Relaxed structures: F-43m CuCl(110) on F-43m BeSe(110)

1 cell of CuCl(110) on 1 of BeSe(110), with [1-10] along [1-10]; the film is strained by −3.3% and −3.3% in the plane and +4.1% along its normal. The learned potential PET-MAD placed the film on the substrate, for up to three pairs of terminations. DFT then relaxed up to 6 Å on each side of the interface, with the rest of the substrate held and the rest of the film rigid, and the same atoms of each slab alone.

The interface (10 Be, 12 Cl, 12 Cu and 10 Se atoms), relaxed in r2SCAN+rVV10:
44
Lattice="3.6455 0 0 0 5.1555 0 0 0 53.76" pbc="T T F"
Se 0.002 1.208 6.841
Be 1.825 2.209 7.389
Be 0.003 0.011 8.719
Se 1.824 3.871 8.782
Se 0.001 1.28 10.589
Be 1.824 2.573 10.611
Be 0 0 12.41
Se 1.823 3.867 12.41
Se 0 1.289 14.233
Be 1.823 2.578 14.233
Be 0 0 16.055
Se 1.823 3.867 16.055
Se 0 1.289 17.878
Be 1.823 2.578 17.878
Se 1.822 3.871 19.684
Be 3.644 5.155 19.698
Se 3.644 1.299 21.519
Be 1.821 2.575 21.492
Se 1.821 3.87 23.276
Be 3.644 5.117 23.295
Cl 3.641 0.968 25.131
Cu 1.816 2.742 25.273
Cu 3.628 4.347 26.537
Cl 1.805 3.282 27.429
Cl 3.612 0.675 28.941
Cu 1.784 1.731 29.712
Cl 1.811 3.51 31.053
Cu 3.635 4.919 31.052
Cl 3.634 0.932 33.014
Cu 1.812 2.341 33.012
Cl 1.811 3.51 34.975
Cu 3.635 4.919 34.973
Cl 3.634 0.932 36.935
Cu 1.812 2.341 36.934
Cl 1.811 3.51 38.896
Cu 3.635 4.919 38.895
Cl 3.634 0.932 40.857
Cu 1.812 2.341 40.856
Cl 1.81 3.742 42.62
Cu 3.636 4.989 43.233
Cl 3.621 1.505 44.686
Cu 1.797 3.171 44.805
Cu 3.624 4.724 45.825
Cl 1.8 3.9 46.916

The strained slab of F-43m CuCl(110) alone (12 Cl and 12 Cu atoms), relaxed in r2SCAN+rVV10:
24
Lattice="3.6455 0 0 0 5.1555 0 0 0 35.84" pbc="T T F"
Cl 3.624 1.357 6.957
Cu 1.801 2.186 8.059
Cu 3.622 0.663 9.079
Cl 1.801 4.126 9.177
Cu 1.808 2.462 10.657
Cl 3.63 1.183 11.262
Cl 1.807 3.523 13.015
Cu 3.631 4.932 13.013
Cl 3.63 0.945 14.975
Cu 1.808 2.355 14.974
Cl 1.807 3.523 16.936
Cu 3.631 4.932 16.935
Cl 3.63 0.945 18.897
Cu 1.808 2.355 18.896
Cl 1.807 3.523 20.858
Cu 3.631 4.932 20.856
Cl 3.63 0.945 22.819
Cu 1.808 2.355 22.817
Cl 1.806 3.756 24.582
Cu 3.632 5.002 25.194
Cl 3.617 1.519 26.648
Cu 1.793 3.185 26.767
Cu 3.62 4.737 27.786
Cl 1.796 3.913 28.878
